Relaxed structures: amorphous SiO2/HfO2 with an oxide layer of 50% Ac and 50% Tm

Each slab has the added oxide between SiO2 below and HfO2 above. Learned potentials melted, quenched and relaxed it. DFT then relaxed only its middle, for up to 12 steps.

A slab (Ac4Hf24O108Si24Tm4), relaxed in r2SCAN:
164
Lattice="10.5 0 0 0 10.5 0 0 0 30" pbc="T T F"
O 8.34 2.939 5.455
O 9.342 5.638 5.694
O 2.795 9.296 5.885
O 4.373 0.968 6.043
O 0.24 7.899 6.018
O 0.444 3.66 6.053
Si 9.357 4.074 6.141
O 2.63 5.498 6.159
O 7.881 7.636 6.415
O 5.598 9.187 6.465
O 5.832 3.13 6.583
Si 9.432 7.019 6.562
Si 4.148 9.952 6.59
O 2.979 3.093 6.66
Si 1.805 4.212 6.785
O 5.072 6.774 6.753
Si 1.552 8.604 6.758
Si 4.413 2.364 6.891
Si 7.42 2.819 6.863
Si 6.339 7.835 7.029
Si 3.541 6.37 7.208
O 8.438 3.956 7.539
O 2.469 7.542 7.622
O 0.802 9.751 7.621
O 7.462 1.465 7.796
O 9.897 6.681 8.102
O 1.189 4.68 8.242
O 3.784 10.035 8.183
O 4.423 2.023 8.48
O 3.766 5.393 8.482
O 6.7 7.83 8.607
O 9.77 1.144 8.847
Si 0.62 0.262 8.861
O 1.883 1.278 8.861
Si 3.447 0.871 9.044
Si 0.252 5.694 9.103
Si 8.202 1.289 9.251
O 0.962 6.974 9.809
O 9.962 4.756 10.107
Si 3.903 5.623 10.081
O 4.661 7.045 10.118
Si 6.23 7.35 10.058
O 0.687 9.731 10.149
O 7.449 0.205 10.168
O 8.373 2.607 10.258
O 3.806 0.684 10.592
O 7.066 6.055 10.58
Si 0.57 8.217 10.74
O 4.727 4.422 10.759
O 2.618 5.71 11.045
Si 9.436 3.573 11.08
O 6.436 8.539 11.067
O 9.525 7.984 11.194
Si 6.937 9.963 11.531
O 0.05 2.89 11.997
O 1.573 8.031 12.015
Si 4.383 1.009 12.064
Si 7.39 5.632 12.106
O 5.183 2.43 12.201
O 8.509 4.459 12.155
O 5.704 0.087 12.344
Si 4.862 4.011 12.335
Si 2.304 6.579 12.395
O 8.124 9.688 12.602
Si 8.863 8.226 12.657
O 6.162 4.886 12.889
O 7.737 7.029 12.899
O 3.702 7.048 13.042
O 3.26 0.793 13.177
O 1.357 5.628 13.293
O 3.685 4.18 13.393
Tm 1.631 3.389 13.528
O 9.946 8.228 13.805
Si 3.86 7.457 14.636
Tm 0.998 9.622 14.59
Ac 8.315 3.338 14.686
O 8.445 5.687 14.946
O 5.029 8.569 14.867
O 0.145 3.718 15.018
O 10.08 0.664 15.055
O 2.343 7.86 15.086
Ac 4.481 0.462 15.373
O 2.778 2.581 15.384
O 4.549 6.187 15.381
Ac 0.17 6.277 15.407
Tm 6.723 6.917 15.504
O 7.004 0.378 15.993
O 5.726 2.622 15.954
Tm 4.138 4.175 16.001
O 10.424 8.818 16.227
O 2.178 10.274 16.408
Hf 8.893 10.346 16.444
O 6.626 5.183 16.666
O 8.679 2.109 16.826
O 7.574 8.452 16.893
Ac 0.991 2.288 16.981
O 2.192 4.863 17.007
Hf 6.792 1.906 17.495
Hf 1.355 9.067 17.808
O 10.3 0.036 18.085
O 5.148 0.26 18.085
O 4.811 3.924 18.155
O 0.052 7.196 18.219
O 10.442 4.152 18.276
O 5.562 7.196 18.407
O 2.609 7.445 18.439
Hf 6.487 9.095 18.457
O 7.72 0.343 18.561
Hf 6.412 5.183 18.558
Hf 1.381 5.663 18.601
O 7.435 3.349 18.915
O 2.764 2.145 19.204
O 2.341 9.951 19.286
O 8.11 5.747 19.502
Hf 3.913 0.439 19.747
Hf 9.282 0.113 19.825
Hf 9.204 3.883 19.766
Hf 4.065 7.15 19.794
O 7.928 8.739 19.809
Hf 3.874 3.61 19.87
Hf 9.343 7.29 19.857
O 2.775 5.364 19.97
O 9.973 2.003 20.22
O 4.999 9.037 20.204
O 5.249 5.481 20.334
O 10.452 9.014 20.343
O 5.135 2.056 20.385
O 0.007 5.562 20.375
O 3.974 0.274 21.974
O 9.225 0.273 21.964
O 3.974 3.772 21.973
O 9.226 3.772 21.963
O 3.976 7.271 21.974
O 9.227 7.272 21.963
O 1.252 0.267 22.165
O 6.5 0.268 22.169
O 1.253 3.769 22.164
O 6.5 3.768 22.169
O 1.254 7.269 22.162
O 6.501 7.267 22.167
Hf 0.139 2.018 22.448
Hf 0.139 5.518 22.448
Hf 0.14 9.018 22.448
Hf 5.387 2.018 22.46
Hf 5.387 5.517 22.46
Hf 5.389 9.017 22.459
Hf 7.976 7.267 23.549
Hf 2.723 0.267 23.556
Hf 7.976 0.266 23.55
Hf 2.722 3.767 23.556
Hf 7.976 3.767 23.55
Hf 2.722 7.267 23.556
O 4.017 2.021 23.933
O 9.27 2.02 23.921
O 4.017 5.518 23.932
O 9.269 5.52 23.919
O 4.017 9.02 23.93
O 9.268 9.019 23.918
O 1.576 2.018 23.976
O 6.83 2.017 23.982
O 1.575 5.519 23.978
O 6.829 5.517 23.981
O 1.575 9.017 23.978
O 6.829 9.017 23.981

A slab (Ac4Hf24O108Si24Tm4), relaxed in r2SCAN:
164
Lattice="10.5 0 0 0 10.5 0 0 0 29" pbc="T T F"
O 6.88 1.986 5.04
O 9.453 3.037 5.029
O 0.9 5.006 5.133
O 8.8 5.603 5.254
O 7.811 8.13 5.275
O 8.746 0.333 5.412
O 3.539 5.602 5.431
O 6.226 5.941 5.533
Si 8.409 1.913 5.615
Si 9.922 4.499 5.649
O 1.839 7.519 5.643
O 4.389 0.881 5.692
O 4.967 3.49 5.738
Si 2.026 5.938 5.896
Si 7.684 6.596 5.876
O 2.057 10.131 5.944
Si 5.539 1.998 5.962
Si 4.941 5.082 6.049
O 10.185 8.838 5.962
Si 8.664 9.329 6.023
Si 1.22 8.806 6.386
Si 3.386 0.126 6.733
O 8.416 2.32 7.186
O 10.035 4.465 7.278
O 3.985 9.291 7.419
O 5.978 1.661 7.508
O 1.813 5.718 7.497
O 7.998 6.759 7.49
O 8.048 9.364 7.543
O 4.933 5.23 7.653
O 3.024 1.074 7.977
O 1.264 8.725 8.008
O 1.68 3.224 8.075
Si 0.859 4.606 8.192
O 5.887 7.891 8.202
Si 7.259 2.281 8.302
Si 7.469 8.053 8.342
O 6.846 3.827 8.711
Si 4.512 8.521 8.72
Si 2.893 2.422 8.821
Si 5.358 4.388 8.948
O 4.304 3.138 9.068
O 3.675 7.273 9.331
O 0.002 1.188 9.457
Si 1.016 8.473 9.544
O 7.352 1.463 9.659
O 0.313 4.218 9.727
O 4.84 9.681 9.796
O 7.863 8.184 9.919
Si 0.584 2.616 10.068
O 0.832 6.963 10.128
O 10.178 9.258 10.116
O 2.188 2.31 10.286
O 5.218 5.326 10.255
O 2.208 9.247 10.3
Si 4.178 6.49 10.674
Tm 5.707 0.764 10.815
Si 10.195 0.549 10.985
Si 8.838 8.794 11.071
O 2.85 5.853 11.354
O 10.334 2.228 11.497
O 8.733 10.446 11.504
Si 1.376 6.488 11.627
O 4.866 7.508 11.713
Si 2.068 9.435 11.892
O 0.865 0.007 12.073
O 4.92 2.304 12.099
O 9.145 7.924 12.331
O 6.097 9.82 12.419
O 1.579 7.947 12.472
O 0.538 5.522 12.558
O 3.486 9.756 12.552
Si 4.875 8.803 12.714
Tm 0.489 3.45 13.229
O 2.56 2.644 13.612
Si 4.264 2.582 13.55
O 9.09 2.709 13.885
Ac 7.725 0.689 14.106
O 4.778 8.231 14.207
O 4.489 4 14.427
O 4.882 1.383 14.512
Ac 10.381 7.867 14.552
O 9.186 9.603 14.88
O 0.539 4.09 15.261
Ac 5.265 6.172 15.569
Tm 2.573 3.536 15.658
Tm 8.941 3.647 15.768
Ac 4.156 10.148 15.923
O 7.773 1.88 16.235
O 7.507 5.225 16.191
O 1.932 8.753 16.163
O 6.15 8.657 16.505
O 2.717 1.693 16.661
O 3.102 5.305 16.736
O 5.754 0.403 17.999
O 8.819 3.591 17.968
O 5.752 6.518 18.037
O 0.538 6.938 18.033
Hf 7.419 1.756 18.15
O 8.322 7.117 18.136
Hf 1.646 8.735 18.096
O 0.543 0.025 18.158
O 1.184 3.514 18.237
O 6.134 3.495 18.169
Hf 7.088 8.734 18.178
O 8.283 10.349 18.165
Hf 7.438 5.224 18.265
Hf 1.943 1.516 18.449
Hf 2.007 5.489 18.402
O 3.124 10.128 18.576
O 3.027 7.364 18.812
O 3.587 1.963 19.558
Hf 10.055 3.521 19.645
O 3.591 4.993 19.585
Hf 4.742 0.201 19.658
O 8.802 1.805 19.725
Hf 4.93 3.483 19.748
Hf 4.715 6.777 19.68
Hf 9.752 7.064 19.713
Hf 9.704 10.432 19.72
O 8.803 5.23 19.842
O 5.667 8.736 19.838
O 0.705 8.725 20.091
O 8.621 8.728 20.068
O 0.779 1.749 20.187
O 6.083 1.737 20.196
O 6.106 5.225 20.197
O 0.812 5.292 20.158
O 4.882 3.493 21.817
O 10.132 3.489 21.808
O 4.882 6.994 21.816
O 10.13 6.992 21.809
O 4.883 10.496 21.816
O 10.133 10.493 21.813
O 2.162 3.495 22.004
O 7.411 3.496 22.01
O 2.162 6.993 22.009
O 7.412 6.997 22.016
O 2.163 10.492 22.007
O 7.413 10.498 22.011
Hf 1.048 1.743 22.29
Hf 6.297 1.746 22.3
Hf 1.049 5.242 22.291
Hf 6.299 5.246 22.301
Hf 1.05 8.743 22.292
Hf 6.3 8.747 22.299
Hf 3.633 3.493 23.399
Hf 8.887 3.493 23.397
Hf 3.636 6.992 23.401
Hf 8.889 6.993 23.4
Hf 3.635 10.493 23.399
Hf 8.887 10.495 23.399
O 2.49 1.746 23.816
O 4.933 1.743 23.776
O 7.742 1.747 23.824
O 10.185 1.744 23.769
O 2.49 5.243 23.821
O 4.934 5.245 23.775
O 7.744 5.244 23.826
O 10.185 5.241 23.765
O 2.491 8.744 23.822
O 4.933 8.743 23.772
O 7.743 8.749 23.826
O 10.185 8.739 23.768

A slab (Ac4Hf24O108Si24Tm4), relaxed in r2SCAN:
164
Lattice="10.5 0 0 0 10.5 0 0 0 30" pbc="T T F"
O 8.882 0.385 5.241
O 0.942 1.291 5.334
O 3.593 0.827 5.468
O 0.524 9.231 5.463
O 6.196 0.616 5.553
O 0.556 6.672 5.695
Si 10.387 0.167 5.821
O 7.774 2.646 6.034
O 2.601 3.229 5.976
Si 7.65 1.052 6.086
Si 2.325 1.642 6.077
O 9.667 4.363 6.192
O 2.803 8.039 6.2
Si 1.197 8.036 6.316
O 5.389 7.23 6.383
Si 4.857 0.524 6.451
O 7.023 5.058 6.456
Si 8.195 3.984 6.813
O 4.294 5.002 6.787
Si 0.125 5.529 6.761
Si 5.708 5.776 7.044
Si 4.173 8.086 7.06
Si 2.924 4.26 7.191
O 4.696 9.592 7.153
O 10.269 0.291 7.431
O 1.544 5.079 7.421
O 7.701 0.554 7.638
O 2.305 1.253 7.68
O 4.858 1.587 7.709
O 9.619 6.216 7.855
O 0.794 8.129 7.913
O 8.791 8.791 8.335
Si 8.999 10.402 8.341
O 8.339 3.732 8.409
Si 3.509 1.893 8.586
O 3.242 3.494 8.596
O 5.988 5.991 8.632
O 3.883 7.493 8.554
Si 9.894 7.629 8.592
Si 5.017 6.88 9.614
O 9.223 0.319 9.899
O 3.297 1.302 10.05
Si 8.718 3.701 9.982
O 10.095 7.381 10.135
O 10.192 3.149 10.241
O 5.833 7.928 10.491
O 4.215 5.88 10.622
O 7.534 2.768 10.68
O 8.561 5.16 10.726
O 5.499 1.17 11.399
Si 9.378 0.199 11.507
Si 3.913 0.863 11.48
Si 10.358 7.896 11.604
O 1.27 8.646 11.633
Tm 1.202 2.966 11.664
O 3.737 9.748 11.681
Si 6.875 1.92 11.853
O 2.193 4.788 11.876
Si 3.458 5.739 12.038
O 9.274 9.086 11.957
O 0.184 0.887 12.126
O 7.905 0.627 12.188
Si 8.838 5.518 12.284
Si 2.647 8.796 12.445
O 3.067 1.759 12.527
O 10.11 6.6 12.534
O 3.167 7.283 12.637
Ac 6.629 8.39 12.616
O 9.434 4.08 12.868
O 7.601 6.206 13.002
O 6.633 2.588 13.291
O 4.398 5.26 13.28
O 2.38 9.555 13.844
O 0.992 3.015 13.966
Si 9.883 3.196 14.165
O 9.377 1.695 14.338
Tm 1.072 0.807 14.388
O 5.344 0.429 14.472
Ac 4.275 2.908 14.489
O 5.099 8.175 14.497
Tm 7.397 1.018 14.729
Hf 4.326 6.398 15.089
O 7.783 9.415 15.064
Hf 3.954 9.822 15.297
O 9.389 4.052 15.445
O 2.921 1.023 15.477
O 5.687 4.93 15.492
O 2.93 5.031 15.599
O 2.858 7.902 15.84
O 8.284 6.433 16
Hf 7.504 4.619 16.054
Ac 0.642 5.705 16.146
O 6.915 2.528 16.188
O 0.27 0.309 16.298
O 10.353 8.184 16.353
Hf 8.306 8.282 16.5
Si 0.225 9.531 17.211
O 4.565 6.524 17.304
O 4.569 9.509 17.413
O 1.475 3.918 17.54
Tm 3.455 4.68 17.759
Hf 3.243 7.895 17.775
O 4.547 2.872 17.912
O 7.422 4.35 18.023
Hf 6.398 2.567 18.141
O 1.577 9.327 18.105
O 1.913 6.419 18.157
O 7.138 8.093 18.196
O 9.359 9.495 18.201
O 6.911 0.592 18.329
O 9.68 6.093 18.796
O 9.444 2.508 18.904
Hf 5.933 9.495 18.91
Ac 1.452 2.467 19.346
Hf 8.732 0.816 19.682
Hf 8.79 4.363 19.699
Hf 8.766 7.669 19.747
O 2.948 4.583 19.949
O 3.157 8.005 19.911
O 2.969 0.558 20.028
Hf 1.278 6.008 20.026
O 0.124 0.366 20.134
O 7.26 2.575 20.087
O 7.555 6.089 20.233
Hf 1.589 9.519 20.172
O 7.606 9.517 20.231
O 0.211 4.401 20.406
O 0.303 7.864 20.353
O 5.125 9.541 20.921
O 4.916 2.592 21.256
O 4.924 6.071 21.314
O 8.385 0.889 21.735
Hf 3.888 0.917 21.809
O 8.363 4.237 21.758
Hf 3.915 4.306 21.801
O 8.391 7.822 21.794
O 2.509 2.552 21.887
O 2.401 6.207 21.85
Hf 3.975 7.771 21.854
O 2.592 9.509 21.965
Hf 6.866 2.573 22.151
Hf 6.866 6.077 22.151
Hf 6.866 9.574 22.154
O 5.976 0.824 22.776
O 10.451 2.564 22.807
O 5.978 4.324 22.769
O 10.45 6.07 22.81
O 5.975 7.824 22.778
O 10.45 9.568 22.819
Hf 9.388 0.822 23.523
Hf 9.39 4.322 23.511
Hf 9.388 7.822 23.519
O 3.028 0.82 23.697
Hf 1.702 2.569 23.744
O 3.03 4.324 23.695
Hf 1.703 6.071 23.746
O 3.032 7.822 23.707
Hf 1.703 9.568 23.749
O 8.174 2.572 23.87
O 8.172 6.066 23.866
O 8.171 9.568 23.877
O 0.663 0.822 24.593
O 0.663 4.317 24.583
O 0.662 7.817 24.591

A slab (Ac4Hf24O108Si24Tm4), relaxed in r2SCAN:
164
Lattice="10.5 0 0 0 10.5 0 0 0 29" pbc="T T F"
O 8.595 2.858 5.065
O 0.786 3.398 5.241
O 10.207 0.818 5.33
O 5.875 2.416 5.387
O 2.65 5.409 5.404
O 3.262 2.797 5.54
O 3.583 8.041 5.613
O 1.741 9.798 5.606
Si 10.053 2.413 5.668
O 4.184 0.282 5.826
Si 2.167 3.931 5.945
Si 7.246 3.088 5.966
O 9.866 8.601 6.024
Si 4.482 1.883 6.071
Si 0.245 10.005 6.14
O 7.181 4.684 6.249
O 5.073 6.066 6.178
Si 3.532 6.531 6.218
O 7.477 7.368 6.215
Si 3.209 9.513 6.201
Si 6.567 6.095 6.752
Si 8.673 8.107 7.048
O 10.048 2.59 7.278
O 7.49 2.323 7.376
O 2.063 4.099 7.579
O 4.572 2.184 7.66
O 2.935 6.519 7.738
O 0.291 10.341 7.73
O 3.147 9.309 7.803
O 8.343 9.506 7.842
Si 8.811 2.454 8.298
O 8.938 7.068 8.317
O 6.499 6.269 8.373
Si 2.335 5.307 8.65
Si 9.527 10.202 8.74
O 8.854 1.11 9.21
Si 4.49 1.807 9.228
O 8.891 3.718 9.289
Si 7.673 6.771 9.333
Si 3.618 9.542 9.337
O 4.769 0.202 9.361
O 1.046 5.829 9.448
O 3.467 4.89 9.718
O 2.982 2.039 9.793
O 7.271 8.173 10.007
O 4.226 8.224 10.094
O 2.275 10.051 10.079
O 5.456 2.751 10.156
O 9.85 9.459 10.153
O 7.82 5.691 10.514
Si 1.995 1.067 10.646
O 0.49 1.534 10.614
Si 8.737 4.375 10.765
Si 0.779 5.977 11.037
Si 3.46 5.003 11.315
O 10.061 5.038 11.421
O 0.626 7.522 11.44
Si 7.346 8.73 11.508
Si 10.163 8.773 11.593
Si 4.447 7.821 11.671
O 7.501 10.303 11.72
Tm 9.214 1.31 11.826
Si 5.22 2.809 11.8
O 8.342 3.251 11.823
O 4.509 6.152 11.836
O 2.029 5.447 11.892
O 3.753 3.603 12.055
O 2.43 0.933 12.227
O 8.754 8.16 12.2
O 5.952 8.27 12.218
O 5.294 1.296 12.263
O 3.264 8.373 12.546
O 6.025 3.913 12.684
O 0.218 9.899 12.651
Si 1.263 0.636 13.295
O 0.28 1.876 13.488
Hf 6.438 0.295 13.639
O 8.194 1.296 13.712
Tm 7.487 3.24 14.068
Tm 4.684 5.041 14.195
Tm 3.013 8.727 14.561
O 5.035 9.628 14.601
O 1.947 0.164 14.675
O 5.869 1.851 14.682
O 4.302 6.976 15.031
O 8.941 4.41 15.221
O 3.016 4.495 15.369
O 7.528 9.649 15.367
O 6.187 4.403 15.521
O 1.554 7.494 15.563
Ac 9.599 7.862 15.646
Ac 0.426 3.175 15.696
O 7.255 6.935 15.734
Hf 5.75 8.273 16.049
Ac 4.012 1.411 16.054
Hf 2.793 6.147 16.626
Hf 7.642 5.15 16.697
O 9.254 1.521 16.85
O 4.05 9.549 16.888
Hf 7.796 0.183 17.103
O 0.906 5.256 17.086
O 6.15 1.339 17.219
O 4.545 7.091 17.499
O 9.067 6.481 17.581
O 9.649 9.222 17.74
O 1.118 2.043 17.841
O 6.63 9.016 17.782
O 8.992 3.939 18.048
O 3.202 4.972 18.238
O 3.847 1.963 18.435
O 6.656 5.581 18.377
O 2.212 7.877 18.402
Hf 10.384 5.32 18.698
Hf 9.597 2.076 18.809
Hf 4.021 8.867 18.769
O 7.84 1.087 19.061
Hf 5.818 1.748 19.147
Hf 4.805 5.504 19.13
Hf 0.711 9.009 19.056
O 2.458 10.226 19.243
Hf 2.187 1.679 19.437
Ac 7.749 7.699 19.371
O 10.417 7.21 19.737
O 0.129 0.435 19.759
O 0.318 3.562 19.782
O 5.424 3.646 19.792
O 5.193 7.389 19.842
O 5.185 10.497 19.767
O 3.845 1.935 21.396
O 9.095 1.941 21.39
O 3.841 5.439 21.394
O 9.09 5.441 21.391
O 3.843 8.939 21.397
O 9.093 8.932 21.393
O 1.12 1.934 21.592
O 6.372 1.935 21.583
O 1.118 5.435 21.596
O 6.368 5.435 21.584
O 1.12 8.929 21.595
O 6.37 8.936 21.585
Hf 0.007 0.182 21.877
Hf 5.254 0.186 21.878
Hf 0.006 3.684 21.878
Hf 5.254 3.684 21.875
Hf 0.004 7.182 21.884
Hf 5.254 7.185 21.873
Hf 2.591 1.933 22.981
Hf 7.841 1.935 22.973
Hf 2.592 5.433 22.982
Hf 7.838 5.434 22.975
Hf 2.592 8.931 22.984
Hf 7.839 8.934 22.976
O 9.133 0.188 23.344
O 3.885 3.684 23.347
O 9.133 3.687 23.346
O 1.443 0.181 23.407
O 3.885 0.187 23.353
O 6.693 0.185 23.401
O 1.443 3.683 23.408
O 6.691 3.685 23.401
O 1.445 7.182 23.414
O 3.888 7.185 23.35
O 6.692 7.185 23.399
O 9.133 7.184 23.355

A slab (Ac4Hf24O108Si24Tm4), relaxed in r2SCAN:
164
Lattice="10.5 0 0 0 10.5 0 0 0 29" pbc="T T F"
O 2.804 2.815 5.043
O 8.186 3.61 5.024
O 5.684 2.677 5.19
O 4.209 0.537 5.253
O 9.304 6.249 5.28
O 7.726 0.898 5.408
O 0.268 4.088 5.364
O 0.856 7.983 5.465
Si 4.201 2.12 5.615
Si 7.235 2.443 5.698
Si 9.264 4.665 5.697
O 8.827 8.846 5.707
O 6.186 9.282 5.686
O 3.549 8.567 5.773
Si 1.425 3.113 5.934
Si 9.853 7.605 6.016
Si 4.667 9.713 6.074
Si 7.643 9.903 6.099
O 0.707 1.694 6.328
Si 2.077 8.446 6.449
O 1.689 9.894 7.053
O 4.124 2.274 7.221
O 7.365 2.613 7.321
O 1.978 3.761 7.319
O 8.797 4.752 7.252
Si 0.971 0.713 7.611
O 10.065 7.369 7.643
O 2.145 7.383 7.681
O 4.688 10.034 7.663
O 7.71 10.076 7.71
Si 2.926 2.761 8.188
Si 7.881 3.848 8.238
O 10.11 0.345 8.374
O 1.993 1.491 8.618
Si 0.854 7.152 8.646
Si 8.757 10.133 8.92
O 6.773 4.719 9.019
Si 4.635 9.934 9.301
O 8.82 3.161 9.386
O 0.684 5.765 9.437
O 3.548 3.363 9.51
O 8.94 8.64 9.537
O 0.986 8.302 9.818
O 5.737 8.814 9.836
O 3.239 9.43 9.857
O 4.848 0.971 9.959
O 8.095 0.466 10.146
Si 4.365 2.411 10.539
Si 6.418 4.715 10.615
Si 1.927 9.258 10.84
O 5.68 6.134 10.914
O 5.567 3.394 10.97
Si 9.027 3.4 10.959
O 1.312 0.214 11.147
Si 0.544 5.691 11.068
Si 5.974 7.794 11.113
Si 9.037 8.184 11.081
O 10.386 4.184 11.287
O 7.801 4.365 11.472
O 9.942 6.885 11.544
O 7.541 7.766 11.506
Si 8.489 0.438 11.724
O 9.294 1.966 11.791
O 3.364 2.321 11.841
O 1.865 5.698 11.889
O 9.392 9.54 11.958
O 2.268 8.438 12.181
O 5.079 8.232 12.349
Tm 1.045 1.822 12.518
O 7.359 0.464 12.796
Tm 3.392 6.747 12.945
Si 3.95 2.853 13.337
O 5.351 2.212 13.58
O 3.696 4.4 13.629
Ac 5.375 10.346 13.924
O 0.389 3.419 14.008
O 0.743 0.403 14.054
O 2.775 1.992 14.21
Ac 10.209 7.691 14.547
O 8.207 6.247 14.723
O 2.102 6.858 14.738
O 4.617 7.132 14.81
Ac 8.787 3.87 14.864
Si 1.915 0.761 15.086
O 3.026 10.064 15.141
O 8.003 9.124 15.271
Ac 2.072 4.235 15.543
Tm 6.634 7.374 15.634
Hf 3.218 8.164 15.883
O 6.254 1.365 16.008
O 9.144 1.742 16.066
O 10.47 5.367 16.062
O 5.293 9.084 16.22
Hf 7.939 0.269 16.36
O 1.524 1.522 16.44
O 1.03 8.591 16.488
O 3.912 3.184 17.625
Hf 5.26 1.7 17.727
O 6.545 7.261 17.775
O 3.685 7.569 17.758
Tm 10.449 1.966 17.899
O 8.986 3.743 17.869
O 9.16 7.134 17.918
O 9.427 10.331 17.915
O 4.081 0.074 18.04
Hf 10.261 5.34 18.05
O 6.796 10.49 18.085
O 1.258 3.954 18.177
Hf 0.113 8.559 18.232
Hf 5.403 8.855 18.276
O 1.107 6.717 18.726
O 6.575 2.408 18.959
O 1.597 1.663 19.339
Hf 2.887 3.416 19.341
O 1.628 9.089 19.412
Hf 7.769 6.983 19.492
Hf 2.835 7.165 19.54
Hf 2.841 0.172 19.611
Hf 7.887 3.686 19.594
Hf 8.159 10.394 19.611
O 6.768 5.299 19.653
O 9.139 1.76 19.93
O 3.546 5.302 19.884
O 6.811 8.769 19.852
O 4.102 1.843 20.023
O 9.348 5.351 19.987
O 4.125 8.788 20.027
O 9.374 8.808 20.026
O 2.882 0.069 21.668
O 8.133 0.062 21.669
O 2.879 3.558 21.665
O 8.13 3.566 21.668
O 2.884 7.064 21.664
O 8.132 7.062 21.669
O 0.159 0.062 21.866
O 5.412 0.063 21.859
O 0.157 3.563 21.864
O 5.407 3.561 21.862
O 0.16 7.061 21.858
O 5.41 7.064 21.865
Hf 4.297 5.312 22.148
Hf 4.298 8.814 22.15
Hf 4.293 1.811 22.152
Hf 9.545 1.812 22.152
Hf 9.543 5.312 22.153
Hf 9.546 8.811 22.153
Hf 1.632 7.061 23.247
Hf 1.631 0.062 23.254
Hf 6.881 0.062 23.252
Hf 1.631 3.561 23.252
Hf 6.878 3.561 23.252
Hf 6.882 7.062 23.255
O 2.924 1.814 23.628
O 8.173 1.815 23.623
O 2.926 5.311 23.618
O 8.175 5.314 23.628
O 2.926 8.814 23.62
O 8.176 8.812 23.625
O 0.483 1.813 23.68
O 5.732 1.812 23.678
O 0.485 5.315 23.677
O 5.733 5.312 23.677
O 0.485 8.809 23.678
O 5.734 8.816 23.68

A slab (Ac4Hf24O108Si24Tm4), relaxed in r2SCAN:
164
Lattice="10.5 0 0 0 10.5 0 0 0 29" pbc="T T F"
O 7.322 1.73 5.106
O 6.641 9.567 5.186
O 9.236 10.458 5.215
O 0.609 8.67 5.331
O 7.77 4.581 5.424
O 7.495 7.1 5.372
O 1.306 0.767 5.574
O 10.034 6.24 5.637
Si 7.697 0.242 5.658
O 2.22 6.694 5.831
O 4.83 7.526 5.774
Si 6.352 8.117 5.918
Si 0.179 10.134 5.869
O 3.028 2.708 6.045
Si 7.357 3.101 6.012
Si 8.454 5.959 6.014
O 4.219 4.967 6.134
Si 0.727 7.261 6.132
Si 3.73 6.478 6.398
O 5.844 3.1 6.63
Si 1.938 1.7 6.747
Si 4.263 3.494 6.801
O 8.655 2.882 6.941
O 7.672 0.173 7.292
O 0.671 2.4 7.547
O 6.643 8.289 7.501
O 0.143 10.117 7.499
O 8.443 6.073 7.647
O 0.541 7.594 7.732
O 2.887 0.908 7.833
O 3.634 6.554 7.996
Si 9.725 2.888 8.129
Si 7.491 9.409 8.301
O 3.903 3.24 8.393
Si 0.024 8.908 8.58
O 8.913 8.729 8.725
O 10.012 4.357 8.763
Si 3.659 1.743 9.048
Si 9.021 5.632 9.089
O 5.087 1.015 9.301
O 9.399 2.095 9.519
Si 3.539 6.099 9.543
O 6.829 9.719 9.704
O 2.147 5.368 9.922
O 7.633 5.496 9.94
O 4.909 5.307 9.999
O 0.684 9.375 9.956
O 10.088 6.344 10.101
O 3.53 7.466 10.436
Si 5.81 0.187 10.487
O 2.943 1.838 10.462
Si 6.281 5.608 10.827
Si 0.8 5.484 10.857
Si 9.983 2.561 10.975
O 0.338 3.914 11.175
O 4.751 9.631 11.217
O 5.992 7.136 11.436
Si 0.287 10.049 11.393
O 0.38 1.264 11.47
Si 4.609 8.047 11.462
O 6.5 0.984 11.653
O 9.32 9.721 11.879
O 8.68 2.661 11.968
O 6.542 4.525 12.014
O 1.055 6.271 12.224
O 1.614 9.743 12.287
Tm 2.573 1.18 12.381
Si 7.674 3.696 12.873
Tm 8.128 0.574 12.961
O 4.026 7.92 13.007
Tm 1.766 7.767 13.448
O 8.703 4.705 13.597
O 7.001 2.671 13.922
O 1.976 2.522 14.056
O 6.867 9.6 14.093
O 3.721 0.651 14.188
O 0.109 8.707 14.284
Hf 5.421 8.329 14.447
O 9.499 1.13 14.639
Ac 8.852 7.181 14.595
O 6.375 6.728 14.813
Si 2.991 1.793 15.116
O 1.565 6.495 15.235
Ac 10.101 3.366 15.275
Ac 6.17 0.93 15.784
Tm 0.063 10.167 15.823
O 4.204 2.569 15.892
O 4.711 9.004 16.093
Ac 6.3 4.667 16.221
O 8.62 5.364 16.233
O 2.068 1.285 16.392
O 1.729 8.84 16.535
O 8.958 8.862 16.475
O 7.799 2.591 16.6
Si 1.46 7.215 16.673
O 0.166 6.756 17.508
O 2.792 7.022 17.646
O 4.693 0.458 17.837
O 2.273 3.899 17.823
O 5.306 6.46 17.846
Hf 3.509 9.079 17.75
O 9.97 0.512 17.919
O 10.06 3.615 17.905
O 7.376 0.252 17.964
Hf 3.236 2.03 18.092
O 4.765 3.634 18.13
Hf 9.149 5.588 18.208
Hf 8.625 2.099 18.357
Hf 8.608 9.132 18.43
Hf 3.512 5.342 18.545
O 7.469 4.344 18.645
O 7.921 7.145 18.606
O 2.329 10.32 18.71
Hf 5.944 0.259 19.513
Hf 6.062 7.252 19.519
O 4.582 8.746 19.532
Hf 0.66 0.378 19.636
O 1.902 2.091 19.603
Hf 0.901 3.877 19.609
Hf 5.984 3.57 19.714
O 7.163 1.918 19.77
O 7.05 9.082 19.819
O 9.948 9.226 19.918
O 4.617 1.905 20.025
O 9.874 5.229 20.042
O 2.263 5.273 20.003
O 9.896 2.007 20.076
O 4.99 5.442 20.105
O 0.599 0.192 21.727
O 5.848 0.192 21.717
O 0.597 3.69 21.724
O 5.846 3.695 21.717
O 0.599 7.195 21.722
O 5.847 7.191 21.715
O 3.32 0.195 21.909
O 8.573 0.192 21.917
O 3.316 3.692 21.909
O 8.571 3.694 21.916
O 3.321 7.193 21.916
O 8.569 7.196 21.911
Hf 4.436 1.944 22.196
Hf 9.688 1.944 22.208
Hf 4.434 5.442 22.198
Hf 9.684 5.446 22.202
Hf 4.436 8.944 22.196
Hf 9.688 8.943 22.207
Hf 1.855 0.192 23.308
Hf 7.1 0.191 23.303
Hf 1.85 3.691 23.306
Hf 7.097 3.692 23.303
Hf 1.85 7.192 23.307
Hf 7.097 7.192 23.302
O 0.556 1.944 23.684
O 3 1.943 23.725
O 5.804 1.945 23.67
O 8.245 1.942 23.729
O 0.552 5.447 23.675
O 2.994 5.439 23.727
O 5.8 5.443 23.674
O 8.242 5.445 23.726
O 0.558 8.942 23.682
O 3.001 8.946 23.726
O 5.804 8.944 23.671
O 8.246 8.94 23.73
